Relaxed structures from a DFT study of Cu substituting for Co at the coincidence interface of B20 CoSi(001) with Ti-terminated TiN(111)

They can include metastable forms and reference structures, such as a clean host or a free molecule. Learned potentials proposed many of the starting structures, and made any amorphous part.

A periodic cell (Co63CuSi64), relaxed in r2SCAN:
128
Lattice="0 8.7648 8.7648 8.7648 0 8.7648 8.7648 8.7648 0" pbc="T T T"
Co 5.001 5.006 0.633
Cu 0.641 0.643 0.655
Co 3.734 2.826 1.545
Co 8.113 7.221 1.527
Co 1.531 3.735 2.839
Co 5.915 3.728 2.825
Co 5.903 8.098 2.832
Co 10.294 8.144 2.785
Si 5.046 5.87 2.871
Si 9.434 10.293 2.956
Co 2.825 1.532 3.748
Si 3.682 3.683 3.696
Co 2.811 5.916 3.741
Co 7.196 5.923 3.731
Si 8.06 8.067 3.686
Co 7.188 10.298 3.74
Co 5.005 0.62 5.015
Co 0.619 5.003 5.019
Co 5.004 5.005 5.018
Co 9.383 5.006 5.013
Co 4.999 9.385 5.018
Co 9.386 9.377 5.03
Si 5.868 2.859 5.06
Si 5.866 7.239 5.064
Si 10.249 7.239 5.062
Si 10.259 11.627 5.077
Co 3.726 2.813 5.929
Co 8.096 2.819 5.917
Si 2.857 5.048 5.883
Si 7.238 5.052 5.88
Co 3.717 7.197 5.935
Co 8.104 7.194 5.926
Co 12.486 7.192 5.926
Si 7.236 9.429 5.886
Si 11.628 9.429 5.89
Co 8.105 11.573 5.928
Co 5.922 3.718 7.209
Co 10.296 3.727 7.202
Si 9.427 5.873 7.25
Co 1.513 8.114 7.234
Co 5.911 8.105 7.206
Co 10.296 8.106 7.206
Co 14.674 8.11 7.2
Co 5.912 12.488 7.205
Co 10.298 12.487 7.211
Si 5.05 5.867 7.252
Si 5.048 10.251 7.252
Si 9.43 10.251 7.258
Si 13.815 10.254 7.251
Si 9.424 14.625 7.253
Co 7.219 1.514 8.127
Si 8.066 3.673 8.074
Co 2.818 5.904 8.11
Co 7.192 5.913 8.118
Co 11.572 5.915 8.12
Si 3.671 8.061 8.08
Si 8.059 8.06 8.072
Si 12.438 8.058 8.071
Co 7.192 10.297 8.118
Co 11.576 10.298 8.12
Si 8.057 12.439 8.071
Si 12.446 12.439 8.073
Co 7.186 14.675 8.123
Co 2.771 10.296 8.157
Si 10.292 2.943 9.448
Co 5.004 5.001 9.397
Co 9.375 5.017 9.4
Si 5.872 7.237 9.441
Si 10.25 7.245 9.444
Si 14.624 7.24 9.439
Co 5.016 9.387 9.389
Co 9.384 9.385 9.398
Co 13.757 9.39 9.392
Si 5.876 11.63 9.442
Si 10.251 11.619 9.445
Si 14.638 11.622 9.438
Co 9.377 13.759 9.403
Si 10.259 15.935 9.443
Co 8.142 2.773 10.309
Si 7.238 5.05 10.263
Si 11.625 5.064 10.273
Co 3.726 7.19 10.31
Co 8.104 7.194 10.31
Co 12.486 7.198 10.312
Si 2.942 9.435 10.306
Si 7.244 9.431 10.264
Si 11.617 9.433 10.266
Si 15.934 9.431 10.274
Co 8.106 11.578 10.31
Co 12.491 11.576 10.31
Si 7.237 13.816 10.267
Si 11.627 13.804 10.265
Si 9.428 5.877 11.642
Co 5.914 8.107 11.586
Co 10.297 8.108 11.59
Si 5.063 10.26 11.639
Si 9.432 10.253 11.631
Si 13.803 10.252 11.641
Co 10.296 12.492 11.588
Co 14.687 12.484 11.582
Si 9.424 14.64 11.635
Si 13.813 14.631 11.634
Co 7.191 5.914 12.501
Si 8.057 8.058 12.452
Si 12.437 8.06 12.46
Co 7.197 10.299 12.5
Co 11.575 10.298 12.505
Si 8.059 12.447 12.451
Si 12.441 12.443 12.455
Si 16.818 12.45 12.459
Co 11.568 14.689 12.497
Si 12.445 16.82 12.462
Si 10.253 7.239 13.829
Co 9.389 9.379 13.771
Si 10.251 11.628 13.817
Si 14.63 11.621 13.827
Co 13.763 13.764 13.777
Si 14.632 16.002 13.823
Si 7.239 9.426 14.638
Si 11.62 13.814 14.644
Si 16 13.811 14.646
Co 8.109 7.188 14.688
Si 11.62 9.425 14.652
Co 12.483 11.569 14.701
Si 9.429 10.261 15.948
Si 13.809 14.633 16.015
Si 12.448 12.446 16.832
Si 16.807 16.808 16.821

A periodic cell (Co71CuN45Si72Ti60), relaxed in r2SCAN with the first 54 atoms held:
249
Lattice="8.7644 0 0 -4.3822 13.1466 0 -0.7296 0.1152 23.0593" pbc="T T T"
N 1.45 0.997 18.618
N 7.294 0.954 18.637
N 2.917 3.534 18.581
N 0.014 3.611 18.566
N 5.823 3.569 18.634
N -1.472 6.168 18.585
N 1.44 6.208 18.599
N 4.365 6.162 18.616
N 4.38 0.949 18.683
N -2.945 8.817 18.679
N -0.006 8.824 18.674
N 2.901 8.774 18.662
N -1.475 11.44 18.699
N -4.361 11.509 18.673
N 1.457 11.472 18.734
Ti 2.895 5.268 19.647
Ti -1.435 2.768 19.661
Ti -1.472 7.897 19.737
Ti 2.973 10.552 19.706
Ti 0.004 0.122 19.779
Ti 2.877 0.099 19.753
Ti 4.371 2.693 19.843
Ti 1.453 2.789 19.82
Ti 5.835 5.296 19.815
Ti -0.015 5.352 19.8
Ti 4.337 7.865 19.83
Ti -2.953 10.542 19.849
Ti 1.444 7.903 19.906
Ti -0.01 10.596 19.942
Ti 1.472 13.241 19.915
Co -0.924 4.048 21.729
Co 3.558 4.154 21.725
Si 2.731 1.835 21.796
Si -1.687 6.347 21.818
Si 2.69 6.474 21.803
Si 6.923 1.785 21.872
Co -0.784 8.612 21.863
Co 3.519 8.699 21.856
Co -0.718 12.825 21.891
Co 3.406 12.785 21.879
Si -1.666 10.73 22
Si 2.469 10.727 22.034
Si 1.313 4.169 22.196
Si -3.056 12.839 22.184
Si 5.69 4.057 22.405
Si -3.041 8.518 22.393
Co 0.435 1.923 22.494
Co 0.453 6.366 22.608
Co 4.849 6.366 22.59
Si 1.326 8.508 22.609
Co 4.795 1.92 22.721
Co -3.926 10.729 22.677
Si 1.307 12.811 22.71
Co 0.402 10.696 22.89
Co -1.035 5.253 0.845
Co 3.329 5.26 0.803
Co 3.306 0.837 0.852
Co 7.757 0.878 0.942
Si -0.134 3.103 0.876
Si 4.185 3.125 0.886
Si -0.162 7.495 0.948
Si 4.245 7.515 0.932
Co -1.065 9.612 0.973
Co 3.347 9.648 1.014
Si 4.249 11.867 1.02
Si -0.199 11.884 1.05
Si 1.205 0.914 1.692
Si 1.208 5.286 1.67
Si 5.582 5.294 1.666
Si 5.567 0.923 1.776
Co 2.074 3.046 1.757
Co 6.475 3.058 1.777
Co -2.305 7.437 1.806
Co 2.089 7.433 1.81
Si -3.182 9.682 1.77
Si 1.199 9.666 1.862
Co -2.313 11.823 1.869
Co 2.086 11.827 1.902
Co -0.119 3.98 3.035
Co 4.256 3.983 3.026
Si 3.37 1.742 3.112
Si 7.776 1.751 3.131
Si -0.993 6.109 3.099
Si 3.395 6.113 3.093
Co -0.133 8.342 3.114
Co 4.264 8.355 3.104
Co -0.134 12.757 3.138
Co 4.27 12.76 3.129
Si -1.004 10.5 3.193
Si 3.4 10.51 3.206
Si 2.012 3.93 3.895
Si 6.399 3.933 3.902
Co 1.15 1.788 3.992
Co 5.517 1.788 3.99
Co 1.142 6.168 3.968
Co 5.525 6.166 3.964
Si -2.36 8.308 3.96
Si 2.025 8.306 3.968
Co -3.232 10.549 4.047
Si -2.377 12.694 3.987
Si 2.01 12.695 4
Co 1.138 10.552 4.057
Co -1.044 5.249 5.242
Co 3.326 5.246 5.229
Co 3.32 0.869 5.283
Co 7.715 0.875 5.273
Si -0.185 3.106 5.293
Si 4.192 3.105 5.275
Si -0.174 7.49 5.333
Si 4.218 7.497 5.321
Co -1.057 9.636 5.327
Co 3.335 9.634 5.322
Si -0.187 11.868 5.38
Si 4.206 11.872 5.369
Si 5.571 0.903 6.138
Co 6.445 3.045 6.141
Si 1.183 5.299 6.098
Si 5.588 5.29 6.082
Si 1.178 0.916 6.162
Co 2.048 3.043 6.154
Co -2.315 7.445 6.186
Co 2.058 7.459 6.179
Si -3.186 9.691 6.195
Si 1.195 9.692 6.194
Co 2.07 11.818 6.24
Co -2.326 11.816 6.26
Co -0.133 3.97 7.416
Co 4.268 3.977 7.377
Si 3.387 6.136 7.427
Si 3.36 1.734 7.497
Si -0.998 6.114 7.519
Co -0.122 8.364 7.484
Co 4.276 8.371 7.483
Co -0.114 12.746 7.495
Co 4.239 12.768 7.473
Si 7.751 1.731 7.551
Si -1 10.513 7.624
Si 3.393 10.526 7.634
Si 1.976 3.914 8.245
Co 5.543 1.766 8.33
Si 6.432 3.916 8.277
Co 5.534 6.148 8.282
Co 1.121 6.19 8.313
Si 2.022 8.309 8.342
Si -2.334 8.284 8.356
Co 1.155 10.55 8.44
Si -2.44 12.686 8.401
Si 2.052 12.722 8.393
Co 1.06 1.82 8.479
Co -3.263 10.554 8.505
Co 3.321 5.222 9.459
Co 3.314 0.848 9.594
Si 4.227 3.114 9.621
Co -1.018 5.196 9.675
Si 4.243 7.396 9.75
Co 3.376 9.523 9.76
Co -0.997 9.552 9.756
Si -0.147 11.858 9.914
Si -0.123 7.404 9.953
Cu 7.754 0.88 10.056
Si -0.119 3.154 10.269
Si 5.386 5.179 10.327
Si 1.262 5.214 10.355
Si 4.269 11.567 10.372
Si 5.378 0.981 10.484
Co 2.208 3.106 10.462
Co 6.321 3.111 10.477
Co -2.326 7.21 10.5
Co 2.129 7.315 10.495
Si 1.232 9.583 10.535
Si 1.331 0.955 10.602
Si -3.125 9.409 10.559
Co -2.263 11.785 10.627
Co 2.014 11.909 10.589
Ti 4.396 2.695 12.443
Ti 2.915 5.328 12.419
Ti 2.935 0.087 12.531
Ti -0.029 5.383 12.507
Ti 4.367 8.021 12.457
Ti -1.503 8.061 12.53
Ti -0.008 10.634 12.538
Ti 1.421 2.683 12.616
Ti 7.323 2.668 12.606
Ti 1.452 8.035 12.62
Ti 2.901 10.577 12.576
Ti -4.364 13.134 12.554
Ti 5.901 5.378 12.655
Ti -2.944 10.655 12.705
Ti 1.498 13.173 12.699
N 4.387 4.458 13.631
N 2.932 1.832 13.681
N 5.839 1.826 13.729
N -1.439 4.424 13.691
N 1.453 4.489 13.664
N -0.022 7.112 13.681
N 2.918 7.101 13.679
N 5.827 7.154 13.7
N -1.473 9.762 13.742
N -0.006 12.36 13.729
N -0.004 1.788 13.754
N 4.362 9.72 13.758
N 1.448 9.76 13.782
N 2.934 12.313 13.79
N -2.91 12.387 13.783
Ti 1.464 0.953 14.941
Ti 4.376 0.965 14.949
Ti -0.014 3.605 14.932
Ti 2.938 3.599 14.858
Ti 5.831 3.567 14.892
Ti -1.468 6.214 14.904
Ti 1.462 6.209 14.868
Ti 4.359 6.209 14.872
Ti -2.933 8.84 14.945
Ti 2.917 8.837 14.944
Ti -0.021 8.853 14.939
Ti 7.314 0.945 14.966
Ti -1.441 11.482 14.962
Ti 1.441 11.456 14.968
Ti 4.364 11.483 14.997
N 2.917 5.339 16.127
N 5.829 5.342 16.145
N -0.006 5.351 16.147
N 1.47 2.715 16.157
N 4.375 2.707 16.151
N 7.292 2.708 16.161
N -1.474 7.964 16.182
N 1.445 7.969 16.184
N 4.37 7.96 16.174
N -2.922 10.588 16.223
N -0.009 10.587 16.228
N 2.911 10.578 16.216
N -4.382 13.222 16.205
N -1.452 13.217 16.203
N 1.446 13.214 16.216
Ti 0.01 1.827 17.406
Ti 2.918 1.832 17.42
Ti 5.826 1.817 17.423
Ti 1.444 4.447 17.357
Ti 4.393 4.444 17.398
Ti -1.48 4.471 17.403
Ti -0.002 7.084 17.415
Ti 2.906 7.09 17.416
Ti 5.818 7.079 17.425
Ti -2.931 12.327 17.434
Ti -1.466 9.725 17.485
Ti 1.437 9.718 17.486
Ti 4.375 9.708 17.469
Ti 0.006 12.331 17.508
Ti 2.907 12.357 17.473

A periodic cell (Co71CuN45Si72Ti60), relaxed in r2SCAN with the first 54 atoms held:
249
Lattice="8.7644 0 0 -4.3822 13.1466 0 -0.7296 0.1152 23.0593" pbc="T T T"
N 1.45 0.997 18.618
N 7.294 0.954 18.637
N 2.917 3.534 18.581
N 0.014 3.611 18.566
N 5.823 3.569 18.634
N -1.472 6.168 18.585
N 1.44 6.208 18.599
N 4.365 6.162 18.616
N 4.38 0.949 18.683
N -2.945 8.817 18.679
N -0.006 8.824 18.674
N 2.901 8.774 18.662
N -1.475 11.44 18.699
N -4.361 11.509 18.673
N 1.457 11.472 18.734
Ti 2.895 5.268 19.647
Ti -1.435 2.768 19.661
Ti -1.472 7.897 19.737
Ti 2.973 10.552 19.706
Ti 0.004 0.122 19.779
Ti 2.877 0.099 19.753
Ti 4.371 2.693 19.843
Ti 1.453 2.789 19.82
Ti 5.835 5.296 19.815
Ti -0.015 5.352 19.8
Ti 4.337 7.865 19.83
Ti -2.953 10.542 19.849
Ti 1.444 7.903 19.906
Ti -0.01 10.596 19.942
Ti 1.472 13.241 19.915
Co -0.924 4.048 21.729
Co 3.558 4.154 21.725
Si 2.731 1.835 21.796
Si -1.687 6.347 21.818
Si 2.69 6.474 21.803
Si 6.923 1.785 21.872
Co -0.784 8.612 21.863
Co 3.519 8.699 21.856
Co -0.718 12.825 21.891
Co 3.406 12.785 21.879
Si -1.666 10.73 22
Si 2.469 10.727 22.034
Si 1.313 4.169 22.196
Si -3.056 12.839 22.184
Si 5.69 4.057 22.405
Si -3.041 8.518 22.393
Co 0.435 1.923 22.494
Co 0.453 6.366 22.608
Co 4.849 6.366 22.59
Si 1.326 8.508 22.609
Co 4.795 1.92 22.721
Co -3.926 10.729 22.677
Si 1.307 12.811 22.71
Co 0.402 10.696 22.89
Co -1.033 5.257 0.844
Co 3.332 5.263 0.804
Co 3.309 0.841 0.854
Co 7.76 0.881 0.944
Si -0.131 3.106 0.877
Si 4.188 3.128 0.887
Si -0.158 7.501 0.947
Si 4.247 7.52 0.931
Co -1.062 9.618 0.975
Co 3.35 9.654 1.015
Si 4.253 11.873 1.022
Si -0.195 11.889 1.053
Si 1.209 0.92 1.695
Si 1.212 5.292 1.67
Si 5.586 5.3 1.665
Si 5.573 0.93 1.779
Co 2.078 3.051 1.76
Co 6.479 3.061 1.779
Co -2.303 7.446 1.804
Co 2.091 7.441 1.81
Si -3.178 9.692 1.771
Si 1.204 9.676 1.864
Co -2.309 11.832 1.873
Co 2.09 11.836 1.906
Co -0.112 3.987 3.034
Co 4.261 3.989 3.027
Si 3.377 1.751 3.118
Si 7.782 1.758 3.139
Si -0.986 6.118 3.092
Si 3.4 6.122 3.088
Co -0.128 8.353 3.112
Co 4.269 8.367 3.102
Co -0.125 12.768 3.142
Co 4.277 12.771 3.134
Si -0.997 10.513 3.195
Si 3.408 10.524 3.208
Si 2.017 3.938 3.898
Si 6.405 3.94 3.901
Co 1.158 1.796 3.997
Co 5.528 1.797 3.997
Co 1.149 6.18 3.965
Co 5.529 6.178 3.957
Si -2.354 8.325 3.956
Si 2.032 8.321 3.965
Si -2.366 12.71 3.993
Si 2.023 12.711 4.008
Co -3.226 10.568 4.051
Co 1.147 10.569 4.06
Co -1.039 5.262 5.227
Co 3.332 5.261 5.223
Co 3.332 0.885 5.295
Co 7.733 0.887 5.295
Si -0.172 3.12 5.294
Si 4.201 3.116 5.279
Si -0.166 7.508 5.327
Si 4.222 7.513 5.314
Co -1.042 9.652 5.327
Co 3.341 9.652 5.323
Si -0.172 11.887 5.388
Si 4.221 11.893 5.389
Si 1.193 5.317 6.098
Si 5.59 5.304 6.071
Si 1.187 0.932 6.173
Si 5.589 0.924 6.155
Co 2.059 3.06 6.16
Co 6.466 3.055 6.15
Co -2.316 7.468 6.172
Co 2.062 7.477 6.178
Si -3.169 9.711 6.193
Si 1.203 9.712 6.198
Co -2.309 11.839 6.265
Co 2.082 11.844 6.254
Co -0.143 4.011 7.404
Co 4.266 3.994 7.376
Si 3.391 6.156 7.416
Si 3.38 1.755 7.52
Si -1 6.137 7.474
Co -0.112 8.377 7.487
Co 4.284 8.394 7.469
Co -0.092 12.767 7.513
Co 4.276 12.781 7.53
Si 7.781 1.769 7.608
Si -0.983 10.527 7.624
Si 3.41 10.543 7.615
Si 6.418 3.969 8.249
Si 1.967 3.945 8.25
Co 1.108 6.211 8.341
Co 5.535 6.162 8.264
Si 2.038 8.331 8.339
Co 5.57 1.8 8.35
Si -2.321 8.297 8.358
Co 1.165 10.575 8.444
Si -2.377 12.701 8.405
Si 2.063 12.724 8.414
Co 1.112 1.846 8.456
Co -3.234 10.565 8.486
Co 3.324 5.248 9.444
Co 3.353 0.872 9.638
Si 4.242 3.133 9.641
Si 4.267 7.451 9.713
Co 3.39 9.583 9.73
Cu -0.984 5.204 9.769
Co -0.988 9.588 9.762
Co 7.755 0.847 9.866
Si -0.083 7.487 9.983
Si -0.138 11.886 9.954
Si 4.246 11.764 10.158
Si -0.097 2.998 10.32
Co 6.358 3.192 10.448
Si 1.322 5.237 10.398
Si 5.337 5.237 10.353
Si 5.491 1.027 10.491
Co 2.216 3.118 10.463
Co -2.3 7.237 10.484
Co 2.168 7.354 10.481
Si -3.143 9.462 10.55
Si 1.259 9.611 10.538
Si 1.305 0.925 10.568
Co -2.273 11.779 10.629
Co 2.01 11.892 10.629
Ti 4.391 2.68 12.444
Ti 2.926 5.326 12.441
Ti 4.373 8.011 12.441
Ti 2.909 0.078 12.53
Ti -0.034 5.353 12.501
Ti -1.497 8.051 12.534
Ti -0.009 10.627 12.538
Ti -4.393 13.142 12.533
Ti 7.306 2.638 12.595
Ti 1.419 2.667 12.615
Ti 1.447 8.027 12.617
Ti 2.911 10.575 12.564
Ti 5.892 5.363 12.672
Ti -2.943 10.655 12.709
Ti 1.487 13.156 12.698
N 4.384 4.445 13.641
N 2.926 1.822 13.681
N 5.829 1.814 13.735
N -1.445 4.405 13.694
N 1.452 4.476 13.666
N -0.023 7.096 13.676
N 2.916 7.096 13.676
N 5.828 7.146 13.699
N -1.476 9.758 13.738
N -0.015 12.352 13.73
N -0.013 1.778 13.75
N 4.362 9.711 13.754
N 1.454 9.756 13.774
N 2.931 12.308 13.791
N -2.924 12.388 13.777
Ti 1.457 0.947 14.941
Ti 4.366 0.958 14.945
Ti -0.017 3.598 14.927
Ti 2.935 3.589 14.86
Ti 5.827 3.555 14.896
Ti -1.47 6.212 14.907
Ti 1.458 6.201 14.866
Ti 4.357 6.208 14.879
Ti -2.935 8.835 14.94
Ti -0.022 8.848 14.937
Ti 2.918 8.829 14.936
Ti 7.309 0.937 14.963
Ti 1.439 11.447 14.965
Ti -1.443 11.475 14.962
Ti 4.362 11.479 14.993
N -0.007 5.346 16.146
N 2.915 5.335 16.128
N 5.828 5.337 16.147
N 1.466 2.71 16.158
N 4.372 2.701 16.154
N 7.291 2.701 16.161
N -1.474 7.961 16.181
N 1.445 7.966 16.181
N 4.37 7.956 16.174
N -2.925 10.585 16.221
N -0.011 10.583 16.226
N 2.909 10.573 16.213
N -4.386 13.217 16.206
N -1.456 13.211 16.203
N 1.442 13.209 16.216
Ti 0.008 1.823 17.407
Ti 2.917 1.831 17.42
Ti 5.824 1.815 17.424
Ti 1.443 4.444 17.357
Ti 4.392 4.442 17.399
Ti -1.48 4.469 17.404
Ti -0.002 7.082 17.414
Ti 2.905 7.09 17.417
Ti 5.818 7.077 17.425
Ti -2.932 12.325 17.432
Ti -1.466 9.723 17.483
Ti 1.437 9.717 17.484
Ti 4.374 9.706 17.467
Ti 0.006 12.329 17.507
Ti 2.906 12.355 17.473

A periodic cell (Co71CuN45Si72Ti60), relaxed in r2SCAN with the first 54 atoms held:
249
Lattice="8.7644 0 0 -4.3822 13.1466 0 -0.7296 0.1152 23.0593" pbc="T T T"
N 1.45 0.997 18.618
N 7.294 0.954 18.637
N 2.917 3.534 18.581
N 0.014 3.611 18.566
N 5.823 3.569 18.634
N -1.472 6.168 18.585
N 1.44 6.208 18.599
N 4.365 6.162 18.616
N 4.38 0.949 18.683
N -2.945 8.817 18.679
N -0.006 8.824 18.674
N 2.901 8.774 18.662
N -1.475 11.44 18.699
N -4.361 11.509 18.673
N 1.457 11.472 18.734
Ti 2.895 5.268 19.647
Ti -1.435 2.768 19.661
Ti -1.472 7.897 19.737
Ti 2.973 10.552 19.706
Ti 0.004 0.122 19.779
Ti 2.877 0.099 19.753
Ti 4.371 2.693 19.843
Ti 1.453 2.789 19.82
Ti 5.835 5.296 19.815
Ti -0.015 5.352 19.8
Ti 4.337 7.865 19.83
Ti -2.953 10.542 19.849
Ti 1.444 7.903 19.906
Ti -0.01 10.596 19.942
Ti 1.472 13.241 19.915
Co -0.924 4.048 21.729
Co 3.558 4.154 21.725
Si 2.731 1.835 21.796
Si -1.687 6.347 21.818
Si 2.69 6.474 21.803
Si 6.923 1.785 21.872
Co -0.784 8.612 21.863
Co 3.519 8.699 21.856
Co -0.718 12.825 21.891
Co 3.406 12.785 21.879
Si -1.666 10.73 22
Si 2.469 10.727 22.034
Si 1.313 4.169 22.196
Si -3.056 12.839 22.184
Si 5.69 4.057 22.405
Si -3.041 8.518 22.393
Co 0.435 1.923 22.494
Co 0.453 6.366 22.608
Co 4.849 6.366 22.59
Si 1.326 8.508 22.609
Co 4.795 1.92 22.721
Co -3.926 10.729 22.677
Si 1.307 12.811 22.71
Co 0.402 10.696 22.89
Co -1.031 5.253 0.845
Co 3.334 5.26 0.804
Co 3.311 0.837 0.854
Co 7.763 0.877 0.943
Si -0.129 3.103 0.878
Si 4.19 3.125 0.888
Si -0.157 7.496 0.948
Si 4.249 7.516 0.933
Co -1.06 9.613 0.974
Co 3.352 9.649 1.014
Si 4.255 11.868 1.022
Si -0.194 11.885 1.052
Si 1.211 0.915 1.694
Si 1.214 5.286 1.671
Si 5.588 5.294 1.667
Si 5.575 0.925 1.778
Co 2.081 3.046 1.761
Co 6.482 3.056 1.781
Co -2.299 7.437 1.807
Co 2.094 7.434 1.812
Si -3.176 9.683 1.771
Si 1.206 9.668 1.863
Co -2.306 11.824 1.872
Co 2.093 11.829 1.905
Co -0.109 3.979 3.038
Co 4.267 3.983 3.03
Si 3.382 1.744 3.116
Si 7.785 1.75 3.138
Si -0.984 6.109 3.099
Si 3.404 6.114 3.093
Co -0.123 8.343 3.115
Co 4.273 8.357 3.106
Co -0.121 12.759 3.141
Co 4.278 12.761 3.133
Si -0.994 10.502 3.194
Si 3.41 10.513 3.207
Si 2.024 3.93 3.898
Si 6.411 3.932 3.906
Co 1.16 1.788 3.994
Co 5.533 1.787 3.997
Co 1.153 6.168 3.968
Co 5.535 6.166 3.965
Si -2.35 8.31 3.96
Si 2.036 8.307 3.969
Si -2.364 12.698 3.987
Si 2.025 12.699 4.007
Co -3.223 10.553 4.05
Co 1.151 10.554 4.059
Co -1.032 5.249 5.243
Co 3.342 5.248 5.229
Co 3.34 0.87 5.289
Co 7.737 0.874 5.293
Si -0.167 3.108 5.298
Si 4.211 3.106 5.28
Si -0.162 7.49 5.333
Si 4.23 7.498 5.322
Co -1.041 9.635 5.326
Co 3.348 9.637 5.325
Si -0.167 11.87 5.382
Si 4.219 11.875 5.382
Si 1.198 5.301 6.097
Si 5.601 5.291 6.084
Si 1.189 0.918 6.158
Si 5.594 0.908 6.152
Co 2.071 3.047 6.151
Co 6.471 3.042 6.156
Co -2.302 7.448 6.186
Co 2.07 7.459 6.179
Si -3.169 9.69 6.194
Si 1.207 9.693 6.194
Co -2.306 11.815 6.244
Co 2.084 11.824 6.251
Co -0.113 3.979 7.42
Co 4.285 3.975 7.387
Si 3.399 6.136 7.428
Si 3.39 1.74 7.51
Si -0.985 6.12 7.521
Co -0.11 8.364 7.482
Co 4.292 8.374 7.483
Co -0.089 12.747 7.507
Co 4.269 12.754 7.519
Si 7.787 1.742 7.596
Si -0.992 10.507 7.629
Si 3.408 10.515 7.62
Si 2.001 3.924 8.239
Si 6.447 3.935 8.27
Co 1.132 6.192 8.318
Co 5.544 6.154 8.279
Si 2.033 8.305 8.345
Si -2.376 12.718 8.326
Co 1.125 1.823 8.432
Co 5.574 1.777 8.352
Si -2.324 8.291 8.359
Co 1.17 10.544 8.44
Si 2.071 12.705 8.413
Co -3.248 10.582 8.524
Co 3.327 5.227 9.465
Co 3.313 0.831 9.633
Si 4.231 3.111 9.641
Co -1.004 5.191 9.673
Si 4.241 7.402 9.742
Co 3.37 9.539 9.749
Co -1.002 9.55 9.766
Co 7.752 0.845 9.873
Si -0.089 11.875 9.896
Si -0.118 7.398 9.964
Si -0.139 3.095 10.172
Si 4.19 11.731 10.167
Si 5.392 5.189 10.324
Si 1.256 5.196 10.356
Si 5.454 0.996 10.488
Co 2.211 3.111 10.462
Co 6.328 3.134 10.475
Co -2.323 7.212 10.499
Co 2.133 7.31 10.499
Si 1.226 9.577 10.541
Si 1.264 1.02 10.578
Si -3.169 9.386 10.568
Cu -2.235 11.741 10.578
Co 1.994 11.885 10.636
Ti 4.393 2.698 12.439
Ti 2.909 5.328 12.417
Ti 2.916 0.117 12.537
Ti -0.035 5.389 12.506
Ti 4.353 8.008 12.462
Ti -1.506 8.054 12.529
Ti -0.009 10.636 12.545
Ti -4.399 13.144 12.525
Ti 1.413 2.701 12.618
Ti 7.311 2.659 12.582
Ti 1.447 8.03 12.624
Ti 2.898 10.577 12.563
Ti 5.896 5.373 12.655
Ti -2.959 10.63 12.74
Ti 1.486 13.167 12.7
N 4.381 4.457 13.632
N -0.014 1.787 13.739
N 2.921 1.835 13.674
N 5.834 1.828 13.725
N -1.443 4.419 13.685
N 1.447 4.493 13.666
N -0.026 7.112 13.685
N 2.913 7.099 13.685
N 5.824 7.149 13.702
N -1.476 9.759 13.741
N -0.019 12.361 13.727
N 4.355 9.711 13.756
N 1.446 9.76 13.781
N 2.93 12.312 13.792
N -2.924 12.399 13.754
Ti 1.453 0.947 14.93
Ti 4.363 0.964 14.942
Ti -0.022 3.602 14.927
Ti 2.935 3.597 14.86
Ti 5.829 3.564 14.889
Ti -1.47 6.212 14.904
Ti 1.458 6.207 14.869
Ti 4.356 6.205 14.874
Ti -2.936 8.833 14.95
Ti 2.919 8.844 14.947
Ti -0.03 8.854 14.939
Ti 7.313 0.945 14.958
Ti -1.45 11.486 14.965
Ti 1.432 11.458 14.964
Ti 4.366 11.481 14.988
N -0.008 5.349 16.147
N 2.915 5.337 16.127
N 5.827 5.34 16.145
N 1.465 2.713 16.155
N 4.373 2.706 16.151
N 7.289 2.706 16.159
N -1.475 7.962 16.184
N 1.442 7.969 16.185
N 4.367 7.958 16.176
N -2.927 10.588 16.221
N -0.014 10.588 16.227
N 2.907 10.58 16.215
N -4.386 13.223 16.203
N -1.457 13.216 16.199
N 1.442 13.215 16.214
Ti 0.008 1.828 17.406
Ti 2.915 1.831 17.415
Ti 5.825 1.817 17.422
Ti 1.442 4.448 17.357
Ti 4.392 4.443 17.399
Ti -1.482 4.47 17.402
Ti -0.004 7.083 17.416
Ti 2.906 7.091 17.418
Ti 5.817 7.079 17.425
Ti -2.933 12.33 17.432
Ti -1.467 9.725 17.485
Ti 1.435 9.718 17.484
Ti 4.374 9.71 17.47
Ti 0.005 12.331 17.507
Ti 2.906 12.355 17.471
